Relaxed structures from a DFT study of the asymmetric 57° grain boundary (6 -1 -5 -9)/(-2 5 -3 -11) in hcp Ru

They can include metastable forms and reference structures, such as a clean host or a free molecule. Learned potentials proposed many of the starting structures, and made any amorphous part.

A form of the boundary (Ru202), relaxed in r2SCAN:
202
Lattice="8.3278 0 -0.0062 -2.6341 10.3095 0.0024 -2.1753 0.5502 32.3693" pbc="T T T"
Ru 5.588 8.42 0.033
Ru -0.997 6.377 0.333
Ru -0.767 10.153 0.278
Ru 0.968 8.115 0.585
Ru 0.762 4.341 0.657
Ru 2.734 6.091 0.931
Ru 2.504 2.336 0.952
Ru 4.49 4.086 1.229
Ru 4.27 0.289 1.27
Ru 6.27 2.048 1.564
Ru 3.386 8.566 1.594
Ru 5.351 10.312 1.843
Ru 5.15 6.526 1.929
Ru 6.887 4.511 2.24
Ru -1.215 8.27 2.193
Ru 0.522 6.206 2.499
Ru 0.345 2.476 2.56
Ru 2.038 0.461 2.817
Ru 2.306 4.193 2.848
Ru 4.048 2.201 3.029
Ru 1.205 8.654 3.132
Ru 5.802 0.15 3.395
Ru 2.935 6.651 3.495
Ru 4.893 8.423 3.734
Ru 4.741 4.67 3.849
Ru 6.479 2.655 4.176
Ru -1.663 6.391 4.157
Ru 0.103 4.332 4.393
Ru -0.147 0.579 4.487
Ru -1.096 8.911 4.734
Ru 3.59 0.277 4.775
Ru 1.869 2.285 4.761
Ru 0.717 6.789 5.048
Ru 2.714 8.574 5.292
Ru 2.569 4.808 5.392
Ru 4.366 2.728 5.492
Ru 4.468 6.579 5.633
Ru 5.941 0.729 5.948
Ru 6.38 4.585 6.336
Ru 5.051 9.116 6.265
Ru 0.531 8.738 6.597
Ru -0.263 1.775 6.821
Ru -1.552 7.192 6.791
Ru 0.799 3.961 6.892
Ru 3.548 0.995 7.104
Ru 2.154 6.808 7.238
Ru 4.023 3.761 7.616
Ru -1.319 10.11 7.785
Ru 2.613 9.411 7.869
Ru 4.613 6.236 8.113
Ru -0.128 5.656 8.248
Ru 5.651 1.76 8.451
Ru 1.83 2.271 8.488
Ru 4.994 8.798 8.821
Ru 0.337 8.115 8.934
Ru 6.034 4.308 9.099
Ru 2.262 4.915 9.051
Ru -0.299 1.084 9.377
Ru 3.452 0.412 9.536
Ru 2.78 7.501 9.71
Ru -1.847 6.906 9.767
Ru 0.123 3.663 10.006
Ru 3.843 3.019 10.065
Ru 3.214 10.122 10.308
Ru -1.409 9.499 10.39
Ru 4.289 5.604 10.701
Ru 0.545 6.256 10.679
Ru 6.25 2.414 10.95
Ru 1.642 1.766 11.019
Ru 1 8.853 11.309
Ru 4.71 8.215 11.361
Ru 2.083 4.357 11.648
Ru -1.647 5.007 11.588
Ru 4.067 1.146 11.935
Ru -0.546 0.502 11.983
Ru -1.201 7.593 12.241
Ru 2.528 6.943 12.287
Ru 4.485 3.732 12.517
Ru -0.121 3.095 12.572
Ru 2.97 9.538 12.915
Ru -0.771 10.188 12.855
Ru 0.324 5.68 13.23
Ru 4.933 6.318 13.169
Ru 6.033 1.824 13.533
Ru 2.3 2.468 13.483
Ru -2.962 8.918 13.803
Ru 0.76 8.275 13.857
Ru 2.737 5.057 14.11
Ru -1.86 4.41 14.165
Ru 0.111 1.203 14.433
Ru 3.832 0.559 14.483
Ru 3.176 7.648 14.746
Ru -1.424 7.007 14.8
Ru 4.274 3.149 15.112
Ru 0.547 3.789 15.063
Ru -0.987 9.6 15.427
Ru 3.611 10.242 15.377
Ru 4.709 5.742 15.738
Ru 0.986 6.382 15.695
Ru 2.074 1.885 16.043
Ru -1.65 2.528 15.994
Ru 1.42 8.976 16.324
Ru 5.144 8.333 16.374
Ru -1.215 5.119 16.629
Ru 2.508 4.479 16.672
Ru 4.481 1.261 16.941
Ru -0.117 0.619 16.99
Ru 2.948 7.072 17.305
Ru -0.78 7.712 17.256
Ru 0.318 3.213 17.622
Ru 4.918 3.854 17.567
Ru 3.383 9.658 17.935
Ru -0.338 10.302 17.884
Ru 5.354 6.451 18.203
Ru 0.758 5.804 18.258
Ru 2.734 2.586 18.511
Ru 6.456 1.943 18.565
Ru -2.538 9.037 18.835
Ru 1.194 8.393 18.885
Ru 3.17 5.181 19.137
Ru -1.439 4.543 19.199
Ru 4.266 0.673 19.512
Ru 0.525 1.324 19.452
Ru 3.615 7.766 19.795
Ru -0.991 7.129 19.85
Ru 4.695 3.268 20.126
Ru 0.966 3.918 20.08
Ru -0.573 9.715 20.432
Ru 4.04 10.359 20.385
Ru 1.411 6.504 20.72
Ru 5.141 5.854 20.78
Ru -1.216 2.647 21.007
Ru 2.494 2.009 21.059
Ru 1.852 9.095 21.349
Ru -2.756 8.447 21.418
Ru 2.949 4.605 21.688
Ru -0.795 5.257 21.666
Ru 4.903 1.362 21.978
Ru 0.281 0.739 22.06
Ru -0.349 7.842 22.303
Ru 3.372 7.198 22.361
Ru 5.342 3.955 22.6
Ru 0.714 3.36 22.657
Ru 0.043 10.449 22.831
Ru 3.794 9.777 22.991
Ru 1.232 5.946 23.317
Ru -2.539 6.553 23.268
Ru 3.157 2.746 23.434
Ru -1.5 2.063 23.547
Ru 1.665 8.59 23.88
Ru -2.157 9.101 23.917
Ru 3.622 5.205 24.12
Ru -1.119 4.625 24.255
Ru 0.881 1.45 24.499
Ru 4.813 0.752 24.582
Ru -0.529 7.1 24.751
Ru 1.34 4.053 25.13
Ru -0.054 9.866 25.263
Ru 2.696 6.9 25.476
Ru 3.757 9.086 25.547
Ru 5.047 3.669 25.577
Ru 2.963 2.123 25.771
Ru -2.886 6.276 26.031
Ru -1.557 1.745 26.102
Ru -2.447 10.133 26.419
Ru -0.974 4.282 26.734
Ru -0.872 8.133 26.875
Ru 0.925 6.053 26.976
Ru 0.78 2.287 27.075
Ru 2.777 4.072 27.319
Ru 4.591 1.95 27.633
Ru 1.625 8.576 27.607
Ru -0.096 10.584 27.593
Ru 3.641 10.282 27.88
Ru 3.391 6.53 27.974
Ru 5.157 4.47 28.211
Ru -2.985 8.206 28.192
Ru -1.247 6.191 28.518
Ru -1.399 2.438 28.634
Ru 0.559 4.21 28.872
Ru -2.308 10.711 28.973
Ru 2.289 2.207 29.236
Ru -0.554 8.66 29.338
Ru 1.189 6.668 29.519
Ru 1.456 10.4 29.551
Ru 3.149 8.385 29.808
Ru 2.972 4.655 29.869
Ru -3.393 6.35 30.128
Ru 4.709 2.591 30.175
Ru -1.655 4.335 30.439
Ru -1.857 0.55 30.525
Ru 0.108 2.296 30.774
Ru -2.776 8.813 30.804
Ru -0.996 6.775 31.139
Ru -0.776 10.572 31.098
Ru 0.76 4.77 31.437
Ru 0.99 8.525 31.416
Ru 2.732 6.52 31.71
Ru 2.526 2.746 31.783
Ru 4.491 4.484 32.035
Ru 4.261 0.708 32.09
Ru -2.094 2.441 32.334

A form of the boundary (Ru200), relaxed in r2SCAN:
200
Lattice="8.3278 0 -0.0006 -2.6341 10.3095 -0.0087 -1.2532 0.4544 32.0499" pbc="T T T"
Ru 5.581 8.417 0.018
Ru -0.992 6.376 0.332
Ru -0.776 10.158 0.279
Ru 0.972 8.107 0.583
Ru 0.756 4.344 0.673
Ru 2.732 6.085 0.928
Ru 2.499 2.344 0.965
Ru 4.481 4.08 1.227
Ru 4.267 0.276 1.265
Ru 6.257 2.04 1.552
Ru 3.387 8.558 1.589
Ru 5.152 6.521 1.909
Ru 5.353 10.317 1.858
Ru -1.215 8.278 2.162
Ru 6.911 4.501 2.262
Ru 0.541 6.227 2.522
Ru 0.338 2.49 2.58
Ru 2.043 0.46 2.831
Ru 2.299 4.211 2.869
Ru 4.05 2.184 3.004
Ru 1.184 8.686 3.12
Ru 5.797 0.143 3.369
Ru 2.932 6.655 3.482
Ru 4.913 8.413 3.692
Ru 4.726 4.663 3.814
Ru -1.649 6.382 4.095
Ru 6.466 2.651 4.153
Ru -0.119 0.608 4.515
Ru 0.11 4.335 4.537
Ru -1.04 8.86 4.73
Ru 3.584 0.28 4.845
Ru 1.811 2.3 4.799
Ru 0.754 6.784 5.119
Ru 2.701 8.584 5.251
Ru 4.288 2.686 5.449
Ru 2.544 4.753 5.52
Ru 4.492 6.57 5.576
Ru 5.953 0.745 5.921
Ru 6.3 4.625 6.121
Ru 5.025 9.039 6.209
Ru -0.439 2.478 6.489
Ru 1.29 0.369 6.729
Ru -1.418 7.117 6.716
Ru 0.563 8.787 6.695
Ru 0.407 4.986 7.162
Ru 2.405 6.757 7.194
Ru 3.73 0.998 7.257
Ru 4.377 3.687 7.571
Ru 1.831 2.737 7.72
Ru 2.938 9.337 7.794
Ru 4.972 6.143 8.038
Ru 6.051 1.683 8.375
Ru 5.501 8.757 8.604
Ru 6.538 4.249 8.863
Ru 2.669 4.888 8.95
Ru 0.797 8.044 8.908
Ru 0.214 1.073 9.006
Ru 3.902 0.278 9.5
Ru -1.382 6.831 9.561
Ru 3.243 7.457 9.579
Ru 0.603 3.663 9.819
Ru 4.293 2.942 9.956
Ru -0.928 9.467 10.227
Ru 3.7 10.058 10.185
Ru 4.753 5.532 10.566
Ru 1.007 6.162 10.566
Ru 2.103 1.708 10.754
Ru 6.726 2.372 10.793
Ru 5.209 8.14 11.174
Ru 1.483 8.772 11.243
Ru -1.171 4.94 11.398
Ru 2.546 4.292 11.483
Ru -0.067 0.464 11.761
Ru 4.544 1.085 11.799
Ru 3.012 6.87 12.142
Ru -0.727 7.535 12.085
Ru 0.362 3.031 12.404
Ru 4.967 3.663 12.375
Ru -0.302 10.138 12.693
Ru 3.456 9.482 12.763
Ru 5.401 6.262 13.013
Ru 0.788 5.626 13.075
Ru 2.767 2.402 13.306
Ru 6.52 1.76 13.378
Ru -2.482 8.86 13.636
Ru 1.224 8.216 13.724
Ru -1.382 4.349 14.006
Ru 3.21 4.995 13.963
Ru 4.304 0.496 14.332
Ru 0.583 1.141 14.259
Ru -0.958 6.948 14.636
Ru 3.653 7.588 14.587
Ru 4.731 3.086 14.936
Ru 1.012 3.73 14.885
Ru 4.082 10.183 15.215
Ru -0.521 9.544 15.262
Ru 1.461 6.322 15.543
Ru 5.184 5.673 15.592
Ru -1.181 2.466 15.835
Ru 2.544 1.82 15.872
Ru 5.619 8.271 16.215
Ru 1.894 8.916 16.178
Ru 2.978 4.415 16.507
Ru -0.745 5.063 16.458
Ru 0.357 0.554 16.835
Ru 4.959 1.192 16.788
Ru -0.293 7.65 17.114
Ru 3.427 7.006 17.165
Ru 5.396 3.788 17.414
Ru 0.785 3.149 17.463
Ru 0.134 10.241 17.718
Ru 3.856 9.595 17.791
Ru 5.82 6.388 18.044
Ru 1.229 5.741 18.088
Ru 3.214 2.52 18.326
Ru 6.92 1.877 18.414
Ru 1.671 8.334 18.745
Ru -2.082 8.976 18.672
Ru -0.962 4.475 19.037
Ru 3.651 5.11 18.975
Ru 0.982 1.254 19.287
Ru 4.741 0.598 19.357
Ru 4.077 7.706 19.646
Ru -0.529 7.074 19.675
Ru 1.426 3.866 19.908
Ru 5.165 3.201 19.965
Ru -0.105 9.651 20.251
Ru 4.506 10.272 20.29
Ru 1.892 6.444 20.567
Ru 5.609 5.797 20.652
Ru 2.956 1.965 20.807
Ru -0.77 2.597 20.877
Ru -2.287 8.364 21.257
Ru 2.335 9.028 21.296
Ru 3.432 4.574 21.484
Ru -0.315 5.205 21.485
Ru 5.366 1.269 21.823
Ru 0.739 0.678 21.865
Ru 0.146 7.795 22.094
Ru 3.835 7.073 22.231
Ru 1.196 3.279 22.471
Ru 5.82 3.906 22.489
Ru 0.536 10.458 22.55
Ru 4.224 9.663 23.044
Ru 3.641 2.692 23.142
Ru 1.769 5.848 23.101
Ru -2.1 6.488 23.187
Ru -1.062 1.98 23.446
Ru -1.613 9.053 23.675
Ru -0.534 4.594 24.012
Ru 1.5 1.399 24.256
Ru 2.607 7.999 24.33
Ru 0.062 7.049 24.479
Ru 0.709 9.738 24.793
Ru 2.033 3.979 24.857
Ru 4.031 5.75 24.888
Ru 5.857 3.619 25.334
Ru 3.149 10.368 25.321
Ru 3.875 1.95 25.355
Ru 4.877 8.258 25.561
Ru -0.586 1.697 25.841
Ru -1.862 6.111 25.929
Ru -1.514 9.991 26.13
Ru -0.053 4.166 26.474
Ru 1.895 5.983 26.53
Ru 0.15 8.051 26.601
Ru 1.737 2.152 26.799
Ru 3.684 3.952 26.932
Ru 0.855 10.457 27.205
Ru 5.479 1.877 27.32
Ru 2.627 8.437 27.251
Ru 4.328 6.401 27.513
Ru 4.557 10.128 27.535
Ru -2.028 8.086 27.898
Ru 6.087 4.354 27.955
Ru -0.287 6.073 28.236
Ru -0.474 2.323 28.358
Ru 1.507 4.081 28.568
Ru -1.358 10.593 28.681
Ru 3.254 2.05 28.93
Ru 0.389 8.552 29.046
Ru 2.139 6.525 29.181
Ru 2.395 10.277 29.22
Ru 3.897 4.51 29.528
Ru 4.1 8.246 29.47
Ru -2.473 6.235 29.788
Ru 5.653 2.459 29.888
Ru -0.714 4.216 30.141
Ru -3.548 10.729 30.183
Ru 1.051 2.179 30.461
Ru -1.819 8.696 30.498
Ru -0.043 6.656 30.823
Ru 0.171 10.46 30.785
Ru 1.706 4.652 31.123
Ru 1.939 8.393 31.085
Ru 3.682 6.393 31.377
Ru 3.466 2.629 31.468
Ru 5.43 4.36 31.718
Ru 5.214 0.578 31.772
Ru -1.142 2.32 32.032
